Relaxed structures: P42/nmc HfO2(101) on P63/mmc InSe(0001)

2 cells of HfO2(101) on 3 of InSe(0001), with [1-1-1] along [1-100]; the film is strained by −2.2% and −3.6% in the plane and +5.8% along its normal. The learned potential PET-MAD placed the film on the substrate, for up to three pairs of terminations. DFT then relaxed up to 6 Å on each side of the interface, with the rest of the substrate held and the rest of the film rigid, and the same atoms of each slab alone.

The strained slab of P42/nmc HfO2(101) alone (28 Hf and 56 O atoms), relaxed in r2SCAN+rVV10:
84
Lattice="0 6.9726 0 -6.0385 -3.4863 0 0 0 33.6" pbc="T T F"
O -4.114 -1.004 6.624
O -1.107 0.726 6.632
O -0.967 3.974 6.768
O -3.997 2.25 6.922
Hf -2.067 -1.102 7.3
Hf -5.072 0.58 7.62
Hf -2.012 2.348 7.619
Hf -5.034 4.034 7.673
O -3.057 4.284 8.238
O -0.192 5.934 8.24
O -5.985 -1.273 8.47
O -2.907 0.364 8.477
O -5.088 0.73 9.705
O -2.132 2.438 9.702
O -4.915 3.837 9.894
O -1.915 5.615 10.201
Hf -6.016 -1.226 10.539
Hf -2.974 0.476 10.533
Hf -6.029 2.284 10.743
Hf -3.013 4.026 10.743
O -4.134 -1.09 11.249
O -1.038 0.699 11.248
O -3.888 2.066 11.575
O -0.856 3.786 11.57
O -3.062 4.122 12.828
O -0.043 5.865 12.828
O -5.869 -1.487 13.156
O -2.849 0.256 13.156
Hf -3.932 2.139 13.637
Hf -0.912 3.883 13.637
Hf -3.972 -1.286 13.876
Hf -0.952 0.458 13.876
O -5.056 0.6 14.361
O -2.036 2.343 14.361
O -4.84 3.706 14.687
O -1.821 5.449 14.687
O -4.039 -1.158 15.929
O -1.02 0.585 15.929
O -3.826 1.949 16.257
O -0.807 3.692 16.257
Hf -4.909 3.832 16.738
Hf -1.89 5.575 16.738
Hf -4.949 0.407 16.977
Hf -1.93 2.15 16.977
O -6.033 2.292 17.462
O -3.014 4.036 17.462
O -5.818 -1.574 17.787
O -2.799 0.169 17.787
O -5.016 0.534 19.029
O -1.997 2.277 19.029
O -4.804 3.642 19.357
O -1.784 5.385 19.357
Hf -5.886 -1.448 19.839
Hf -2.867 0.295 19.839
Hf -5.926 2.1 20.078
Hf -2.907 3.843 20.078
O -3.991 -1.245 20.563
O -0.972 0.499 20.563
O -3.776 1.862 20.888
O -0.756 3.605 20.888
O -5.97 2.176 22.136
O -2.95 3.919 22.136
O -5.774 -1.647 22.442
O -2.754 0.096 22.442
Hf -3.832 1.967 22.983
Hf -0.813 3.71 22.983
Hf -3.856 -1.484 23.144
Hf -0.837 0.259 23.144
O -4.936 0.391 23.717
O -1.916 2.134 23.717
O -4.752 3.554 23.968
O -1.732 5.297 23.968
O -3.895 -1.417 25.196
O -0.876 0.327 25.196
O -3.735 1.799 25.42
O -0.716 3.543 25.42
Hf -4.813 0.19 26.107
Hf -1.794 1.933 26.107
Hf -4.824 3.681 26.069
Hf -1.805 5.424 26.069
O -5.879 2.026 26.837
O -2.86 3.769 26.837
O -5.766 -1.672 26.999
O -2.747 0.071 26.999
